Relaxed surfaces of Au2HgSnTe4 (I-42m)

Miller indices refer to the conventional cell with roughly a = 6.4 Å, c = 12.8 Å. A slab's termination, or an adsorbate's site, needn't be the most stable one. Unless it was free, the lattice is the bulk crystal's, which may come from another functional.

A (001) slab (4 Au, 2 Hg, 2 Sn and 8 Te atoms), relaxed in r2SCAN+rVV10 with the first 6 atoms held:
16
Lattice="6.4323 0 0 0 6.4323 0 0 0 26.9293" pbc="T T F"
Te 4.811 1.621 11.989
Te 1.621 4.811 11.989
Au 3.216 0 13.465
Au 0 3.216 13.465
Te 1.595 1.595 14.94
Te 4.837 4.837 14.94
Au 0 3.216 8.439
Te 1.86 1.457 8.581
Te 4.573 4.976 8.581
Hg 0 0 10.244
Sn 3.216 3.216 10.315
Sn 0 0 16.614
Hg 3.216 3.216 16.685
Te 5.076 1.76 18.349
Te 1.356 4.673 18.349
Au 3.216 0 18.49

A (101) slab (12 Au, 6 Hg, 6 Sn and 24 Te atoms), relaxed in r2SCAN+rVV10 with the first 26 atoms held:
48
Lattice="6.4323 0 0 0 14.1908 0 0 0 31.4807" pbc="T T F"
Au 0 1.361 11.44
Au 3.216 8.456 11.44
Te 4.837 6.419 12.193
Te 1.621 13.514 12.193
Hg 3.216 4.18 12.874
Hg 0 11.275 12.874
Te 4.837 1.941 13.554
Te 1.621 9.036 13.554
Au 0 6.999 14.307
Au 3.216 14.094 14.307
Te 1.595 4.949 15.083
Te 4.811 12.044 15.083
Sn 0 2.722 15.74
Sn 3.216 9.817 15.74
Te 1.595 0.495 16.397
Te 4.811 7.591 16.397
Au 3.216 5.541 17.174
Au 0 12.636 17.174
Te 4.837 3.503 17.927
Te 1.621 10.598 17.927
Hg 3.216 1.264 18.607
Hg 0 8.36 18.607
Te 1.621 6.121 19.288
Te 4.837 13.216 19.288
Au 0 4.083 20.04
Au 3.216 11.178 20.04
Te 5.234 5.062 7.607
Te 1.86 12.169 7.877
Hg 0.141 14.006 8.766
Au 3.382 4.039 9.049
Te 1.843 7.824 9.177
Au 0.636 10.168 9.177
Te 4.389 1.217 9.437
Sn 6.418 5.891 9.916
Sn 3.418 12.814 10.149
Te 1.462 3.594 10.742
Te 4.886 10.468 10.66
Te 4.679 8.945 20.739
Te 1.67 2.072 20.821
Sn 0.202 13.917 21.331
Sn 3.202 6.649 21.564
Te 1.173 11.322 22.044
Au 3.852 2.372 22.304
Te 5.059 4.716 22.304
Au 0.166 8.501 22.431
Hg 3.357 12.724 22.714
Te 5.076 0.371 23.603
Te 2.018 7.478 23.873

A (323) slab (14 Au, 7 Hg, 7 Sn and 28 Te atoms), relaxed in r2SCAN+rVV10 with the first 21 atoms held:
56
Lattice="11.9765 0 0 -4.9526 13.2985 0 0 0 25.5511" pbc="T T F"
Te 0.991 8.663 10.669
Au -2.419 12.79 10.837
Te -3.36 10.252 10.984
Sn 10.249 0.912 11.247
Te 4.474 11.528 11.498
Au 5.988 2.333 11.658
Te 0.08 13.102 11.839
Hg 1.727 3.754 12.069
Te 0.877 1.049 12.312
Au 9.443 5.176 12.48
Te 8.502 2.638 12.627
Sn 5.182 6.597 12.89
Te 4.36 3.914 13.14
Au 0.921 8.018 13.301
Te -0.034 5.487 13.482
Hg -3.34 9.439 13.712
Te 7.786 6.733 13.955
Au 4.376 10.86 14.123
Te 3.434 8.322 14.27
Sn 0.115 12.281 14.533
Te -0.707 9.599 14.783
Te 5.287 10.795 7.306
Sn 3.37 2.7 7.459
Te 2.601 11.691 7.564
Hg 7.048 12.88 7.976
Te -2.217 13.249 8.156
Au 7.631 0.883 8.274
Te 10.223 1.778 8.589
Te 5.948 2.788 8.959
Au -0.679 4.176 9.138
Sn -1.548 8.803 9.174
Te 1.94 4.421 9.326
Hg 6.93 5.336 9.453
Au 6.279 10.389 9.73
Au 2.786 6.889 9.841
Te 9.613 6.057 9.891
Te 5.329 7.528 10.218
Hg 1.852 11.402 10.332
Au 0.992 0.799 15.018
Te 7.021 11.441 14.974
Hg 8.77 2.51 15.439
Te 2.699 12.623 15.491
Au 4.638 3.143 15.748
Te 3.478 0.707 16.008
Sn 0.166 4.713 16.187
Te -0.718 2.106 16.621
Au 8.22 5.987 16.564
Sn 5.248 10.283 16.849
Te 6.89 3.704 17.023
Au 0.242 8.779 17.085
Hg 3.681 7.014 17.226
Au 2.511 10.632 17.202
Te 2.693 4.464 17.285
Te -1.387 6.571 17.594
Te 6.308 7.822 17.629
Te 2.092 8.722 18.902

A (110) slab (6 Au, 3 Hg, 3 Sn and 12 Te atoms), relaxed in r2SCAN+rVV10 with the first 8 atoms held:
24
Lattice="7.7903 0 0 -2.4793 7.3852 0 0 0 25.6695" pbc="T T F"
Au 3.895 0 11.707
Te 6.421 0.985 11.688
Au -1.24 3.693 11.707
Te 1.286 4.678 11.726
Hg 0 0 13.981
Te 2.708 0.876 13.981
Sn 2.656 3.693 13.981
Te 5.342 4.539 13.981
Te 1.327 4.648 6.873
Te 6.493 0.933 7.109
Au -0.843 3.468 7.76
Au 1.755 7.081 7.76
Hg 2.469 3.826 9.219
Sn 7.764 0.019 9.396
Te 2.642 0.936 9.492
Te 5.265 4.583 9.492
Te 6.436 0.974 16.216
Te 1.27 4.689 16.218
Au 3.892 0.043 16.334
Au 6.509 3.682 16.334
Hg 3.146 3.34 17.972
Te 2.6 0.709 18.601
Te 5.466 4.694 18.601
Sn 7.534 0.184 18.765

A (321) slab (12 Au, 6 Hg, 6 Sn and 24 Te atoms), relaxed in r2SCAN+rVV10 with the first 20 atoms held:
48
Lattice="7.7903 0 0 2.303 19.015 0 0 0 26.4213" pbc="T T F"
Te 2.51 9.935 11.13
Sn 7.614 10.756 11.332
Te 3.765 2.089 11.52
Au 1.24 3.041 11.774
Te 7.667 13.491 12.006
Hg 4.959 14.342 12.215
Te 1.11 5.666 12.44
Au 6.374 6.627 12.657
Te 4.99 17.106 12.896
Sn 2.303 17.927 13.099
Te 6.244 9.26 13.286
Au 3.719 10.212 13.54
Te 7.843 1.646 13.772
Hg 5.135 2.497 13.982
Te 3.589 12.837 14.206
Au 8.854 13.798 14.423
Te 5.166 5.261 14.663
Sn 2.479 6.083 14.865
Te 8.724 16.431 15.053
Au 6.198 17.383 15.307
Te 3.694 3.308 7.255
Te 8.481 6.935 7.921
Au 1.529 4.443 8.159
Au 6.432 8.143 9.065
Te 5.945 10.706 9.068
Te 7.756 2.658 9.389
Te 4.186 14.513 9.446
Sn 5.145 3.602 9.539
Au 3.615 12.055 10.029
Hg 2.246 7.113 10.16
Te 4.97 6.297 10.389
Au 1.85 14.496 10.583
Te 8.987 17.316 10.596
Au 6.802 18.507 11.436
Hg 8.057 10.145 15.274
Te 2.686 8.769 15.649
Te 3.829 0.993 15.94
Au 1.274 1.949 16.277
Te 7.686 12.545 16.535
Te 0.755 4.701 16.66
Sn 4.819 12.971 16.828
Hg 2.955 17.126 16.965
Au 5.616 4.424 17.105
Te 5.31 15.776 17.334
Hg 2.832 3.691 18.07
Te 0.128 0.498 18.27
Sn 5.055 0.483 18.534
Te 5.118 3.333 19.422

A (321) slab (18 Au, 9 Hg, 9 Sn and 36 Te atoms), relaxed in r2SCAN+rVV10 with the first 20 atoms held:
72
Lattice="7.7903 0 0 2.303 19.015 0 0 0 31.7209" pbc="T T F"
Te 7.843 1.646 13.772
Hg 5.135 2.497 13.982
Te 3.589 12.837 14.206
Au 8.854 13.798 14.423
Te 5.166 5.261 14.663
Sn 2.479 6.083 14.865
Te 8.724 16.431 15.053
Au 6.198 17.383 15.307
Te 2.532 8.817 15.539
Hg 7.614 9.668 15.748
Te 3.765 0.993 15.973
Au 1.24 1.954 16.19
Te 7.645 12.432 16.429
Sn 4.959 13.254 16.632
Te 1.11 4.587 16.819
Au 6.374 5.539 17.073
Te 5.011 15.988 17.305
Hg 2.303 16.839 17.515
Te 6.244 8.163 17.739
Au 3.719 9.124 17.956
Te 3.517 3.268 7.341
Te 8.331 6.98 7.916
Au 1.339 4.481 8.183
Te 5.797 10.671 9.121
Au 6.299 8.107 9.215
Te 7.607 2.559 9.288
Te 4.091 14.469 9.425
Sn 5.016 3.561 9.589
Hg 2.432 6.923 9.855
Au 3.451 12.035 10.055
Te 4.995 6.212 10.602
Au 1.764 14.467 10.594
Te 8.996 17.307 10.551
Te 2.29 9.888 11.02
Sn 7.445 10.837 11.378
Au 6.854 18.549 11.379
Te 3.657 2.044 11.589
Au 0.935 3.05 11.644
Te 7.575 13.561 12.062
Hg 4.715 14.464 12.177
Te 1.194 5.663 12.387
Te 4.991 17.2 12.896
Au 6.656 6.778 12.955
Sn 2.272 17.91 13.062
Te 6.109 9.359 13.361
Au 3.47 10.208 13.398
Te 7.847 0.564 18.195
Sn 5.148 1.374 18.386
Te 3.504 11.797 18.55
Au 8.593 12.721 18.981
Te 5.303 4.099 19.118
Hg 2.577 4.786 19.26
Te 8.742 15.375 19.464
Au 6.173 16.239 19.796
Te 2.365 7.668 19.851
Sn 7.504 8.624 20.176
Te 6.069 18.91 20.33
Hg 5.326 12.632 20.538
Au 1.103 0.702 20.733
Te 7.741 11.266 21.057
Te 1.163 3.39 21.214
Au 6.461 4.449 21.653
Te 4.98 14.997 21.869
Te 5.848 7.178 21.977
Sn 2.098 15.346 22.116
Hg 5.767 0.557 22.292
Au 2.925 6.903 22.284
Te 2.575 18.143 22.732
Hg 7.993 6.216 23.343
Te 5.262 2.95 23.582
Sn 2.396 2.98 23.834
Te 2.517 5.846 24.643

A (111) slab (10 Au, 5 Hg, 5 Sn and 20 Te atoms), relaxed in r2SCAN+rVV10 with the first 16 atoms held:
40
Lattice="9.0966 0 0 -4.5483 13.4421 0 0 0 24.4268" pbc="T T F"
Au 2.274 2.206 10.35
Au 6.822 2.206 10.35
Te 0 3.601 10.832
Te 4.548 3.588 10.867
Hg 0 11.903 11.42
Sn 4.548 11.903 11.42
Te 2.255 0.049 11.991
Te 6.841 0.049 11.991
Au -2.274 8.158 12.49
Au 2.274 8.158 12.49
Te 0 9.54 13.007
Te 4.548 9.552 12.972
Hg 0 4.413 13.56
Sn 4.548 4.413 13.56
Te 2.293 6 14.131
Te 6.804 6 14.131
Sn 4.548 0.059 6.731
Te 2.445 1.822 7.659
Te 6.652 1.822 7.659
Hg 0 0.551 7.838
Te 4.548 11.203 8.664
Te 0 11.332 8.658
Sn 0 5.616 8.751
Au -2.227 9.905 8.872
Au 2.227 9.905 8.872
Te -2.065 7.451 9.842
Te 2.065 7.451 9.842
Hg 4.548 6.254 9.921
Au 2.219 0.887 14.609
Au 6.878 0.887 14.609
Te 0 2.216 15.245
Te 4.548 2.157 15.164
Sn 0 10.587 15.627
Hg 4.548 10.527 15.746
Te -2.232 12.131 16.246
Te 2.232 12.131 16.246
Au -2.328 7.49 16.342
Au 2.328 7.49 16.342
Te 0 8.326 17.274
Te 4.548 8.323 17.448

A (211) slab (8 Au, 4 Hg, 4 Sn and 16 Te atoms), relaxed in r2SCAN+rVV10 with the first 14 atoms held:
32
Lattice="7.7903 0 0 -0.1762 11.9752 0 0 0 26.558" pbc="T T F"
Hg 2.479 6.832 11.003
Te 3.765 1.648 11.313
Au 1.24 2.552 11.704
Te 2.51 9.465 12.084
Sn 7.614 10.248 12.406
Te 1.11 5.05 12.75
Au 6.374 5.968 13.107
Te 0.053 0.878 13.475
Hg 5.135 1.688 13.808
Te 6.244 8.48 14.118
Au 3.719 9.384 14.509
Te 5.166 4.322 14.889
Sn 2.479 5.104 15.21
Te 3.589 11.882 15.555
Te 4.067 3.534 7.146
Au 1.791 4.037 8.243
Te 1.29 6.651 8.469
Te -0.014 2.466 9.307
Sn 5.198 3.442 9.627
Au 6.972 7.652 9.556
Te 6.518 10.261 9.842
Te 5.171 6.049 10.739
Au 4.255 11.077 10.869
Au 1.203 0.824 16.024
Hg 0.366 8.972 16.139
Te 2.78 7.614 16.408
Te 0.731 3.505 16.794
Au 5.59 3.138 17.189
Te -0.089 11.091 17.828
Hg 2.794 2.305 18.048
Sn 4.821 11.022 18.045
Te 5.078 1.732 19.329

A (111) slab (10 Au, 5 Hg, 5 Sn and 20 Te atoms), relaxed in r2SCAN+rVV10 with the first 16 atoms held:
40
Lattice="9.0966 0 0 -4.5483 13.4421 0 0 0 24.4809" pbc="T T F"
Sn 0 5.952 10.35
Hg 4.548 5.952 10.35
Te -2.255 7.539 10.921
Te 2.255 7.539 10.921
Au 2.274 2.206 11.42
Au 6.822 2.206 11.42
Te 0 3.601 11.902
Te 4.548 3.588 11.937
Hg 0 11.903 12.49
Sn 4.548 11.903 12.49
Te 2.255 0.049 13.061
Te 6.841 0.049 13.061
Au -2.274 8.158 13.56
Au 2.274 8.158 13.56
Te 4.548 9.552 14.042
Te 0 9.54 14.077
Sn 0 13.393 7.516
Te 0 5.352 7.637
Te 4.548 5.488 7.581
Au 2.336 4.117 7.887
Au 6.761 4.117 7.887
Te 2.457 1.595 8.746
Te 6.639 1.595 8.746
Hg 0 0.349 8.813
Te 4.548 11.105 9.726
Te 0 11.412 9.658
Au -2.156 9.936 9.857
Au 2.156 9.936 9.857
Sn 4.548 4.492 14.601
Hg 0 4.408 14.694
Te 2.316 6.034 15.258
Te 6.781 6.034 15.258
Au 2.218 0.98 15.638
Au 6.879 0.98 15.638
Te 4.548 2.215 16.219
Hg 4.548 11.261 16.327
Te 0 2.217 16.427
Sn 0 10.426 16.78
Te -2.135 12.208 17.307
Te 2.135 12.208 17.307

A (213) slab (10 Au, 5 Hg, 5 Sn and 20 Te atoms), relaxed in r2SCAN+rVV10 with the first 14 atoms held:
40
Lattice="7.7903 0 0 2.6555 14.1357 0 0 0 25.9191" pbc="T T F"
Te 5.104 12.95 10.927
Hg 5.135 3.426 11.298
Te 6.505 0.955 11.65
Au 1.24 5.621 11.893
Te 2.426 3.197 12.145
Sn 5.135 7.816 12.487
Te 6.505 5.382 12.848
Au 9.03 10.011 13.081
Te 2.448 7.595 13.303
Hg 5.135 12.207 13.675
Te 6.505 9.736 14.027
Au 6.374 0.266 14.269
Te 2.426 11.978 14.521
Sn 2.479 2.461 14.863
Sn 7.74 4.263 7.121
Te 8.188 13.874 7.427
Au 3.757 1.616 7.811
Te 1.138 1.778 7.936
Te 5.127 3.867 8.486
Au 3.824 6.082 8.934
Te 1.189 5.965 9.178
Hg 7.828 8.433 9.515
Te 5.003 8.348 9.668
Sn 7.794 13.202 10.028
Au 3.997 10.733 10.148
Te 9.126 10.699 10.424
Au 1.167 1.397 10.571
Te 3.842 0.005 15.249
Au 5.883 5.189 15.439
Te 7.498 2.515 15.536
Hg 2.145 6.733 16.051
Te 3.661 4.297 16.567
Au 6.308 8.867 16.629
Sn 2.297 10.839 17.107
Hg 0.19 0.501 17.197
Te 7.433 6.493 17.154
Au 5.895 12.705 17.382
Te 3.761 8.564 17.563
Te 7.513 10.752 18.163
Te 3.621 12.694 18.817

A (112) slab (6 Au, 3 Hg, 3 Sn and 12 Te atoms), relaxed in r2SCAN+rVV10 with the first 8 atoms held:
24
Lattice="7.7903 0 0 0 9.0966 0 0 0 22.6503" pbc="T T F"
Sn 5.135 0 10.833
Au 1.24 2.274 10.833
Hg 5.135 4.548 10.833
Au 1.24 6.822 10.833
Te 2.448 0 11.679
Te 2.426 4.548 11.709
Te 6.505 2.255 11.818
Te 6.505 6.841 11.818
Sn 0.057 4.548 6.438
Hg 0.129 0 7.778
Au 3.918 2.375 7.767
Au 3.918 6.722 7.767
Te 5.099 0 7.95
Te 5.387 4.548 7.969
Te 1.31 2.472 8.083
Te 1.31 6.625 8.083
Sn 2.503 4.548 14.528
Hg 2.389 0 14.621
Au 6.426 2.25 14.589
Au 6.426 6.847 14.589
Te 7.611 4.548 15.387
Te 7.546 0 15.51
Te 3.848 2.308 15.517
Te 3.848 6.789 15.517

A (215) slab (12 Au, 6 Hg, 6 Sn and 24 Te atoms), relaxed in r2SCAN+rVV10 with the first 19 atoms held:
48
Lattice="11.9765 0 0 -3.34 11.5013 0 0 0 25.5164" pbc="T T F"
Te 8.542 7.053 10.778
Sn 1.613 2.386 10.939
Te -0.991 3.45 11.086
Au 0.806 10.186 11.414
Te -1.693 11.186 11.735
Hg 3.34 6.485 11.889
Te 0.707 7.555 12.059
Au 5.874 2.784 12.364
Te 3.36 3.75 12.677
Sn 5.067 10.584 12.839
Te 5.803 0.146 12.985
Au 7.601 6.883 13.314
Te 5.102 7.883 13.635
Hg 10.135 3.182 13.789
Te 7.502 4.252 13.959
Au -2.648 10.982 14.264
Te 10.155 0.446 14.577
Sn -0.115 7.281 14.739
Te 9.258 8.344 14.885
Sn 0.094 9.039 7.056
Te -2.302 10.385 7.251
Te -0.24 6.37 7.852
Te 2.265 2.631 8.235
Au 2.099 5.307 8.343
Sn 7.087 5.844 8.546
Hg 4.796 1.684 8.822
Te 1.821 10.391 8.91
Te 4.321 6.551 9.218
Au 4.149 9.171 9.268
Hg 8.879 9.607 9.731
Te 6.88 3.197 9.835
Au 9.103 1.813 10.145
Te 6.106 10.718 10.208
Au -0.934 6.109 10.464
Au 2.89 3.095 15.281
Te 0.172 4.53 15.318
Hg 1.447 11.244 15.698
Te 2.218 0.721 16.086
Au 4.239 7.643 16.226
Te 1.617 8.516 16.499
Sn 6.529 3.827 16.577
Au 5.233 11.405 16.628
Te 4.029 4.997 16.768
Au 10.217 4.771 16.985
Hg 7.679 7.649 17.149
Te 6.479 1.207 17.519
Te 5.591 9.158 17.972
Te 8.148 5.183 18.435
